Relaxed structures from a DFT study of gaseous FeBr(CO)4; name: bromotetracarbonyliron

They can include metastable forms and fragments. An ion may have rearranged or come apart. Learned potentials proposed many of the starting structures.

The neutral form of FeBr(CO)4 (1 Br, 4 C, 1 Fe and 4 O atoms, doublet), relaxed in ωB97X-D3(BJ):
10
pbc="F F F"
Fe -0.185 0.03 -0.217
Br -2.006 -0.888 -1.437
C 0.868 -0.803 -1.494
O 1.485 -1.326 -2.281
C 1.004 1.395 -0.002
O 1.747 2.241 0.135
C -1.495 0.902 0.76
O -2.316 1.417 1.34
C 0.311 -1.127 1.181
O 0.586 -1.842 2.013

The cation of FeBr(CO)4 (1 Br, 4 C, 1 Fe and 4 O atoms, charge +1, singlet), relaxed in ωB97X-D3(BJ):
10
pbc="F F F"
Fe -0.226 0.087 -0.292
Br -1.956 -0.98 -1.321
C 0.87 -0.789 -1.587
O 1.473 -1.329 -2.357
C 1.061 1.407 0.103
O 1.819 2.202 0.32
C -1.578 0.878 0.799
O -2.402 1.309 1.42
C 0.324 -1.031 1.055
O 0.614 -1.755 1.859

The anion of FeBr(CO)4 (1 Br, 4 C, 1 Fe and 4 O atoms, charge -1, singlet), relaxed in ωB97X-D3(BJ):
10
pbc="F F F"
Fe -0.024 0.139 -0.009
Br -0.464 2.587 -0.16
C -0.738 0.005 -1.65
O -1.197 -0.082 -2.7
C 1.711 0.557 0.179
O 2.821 0.828 0.299
C -1.095 0.129 1.432
O -1.779 0.124 2.354
C 0.282 -1.578 0.094
O 0.484 -2.71 0.161
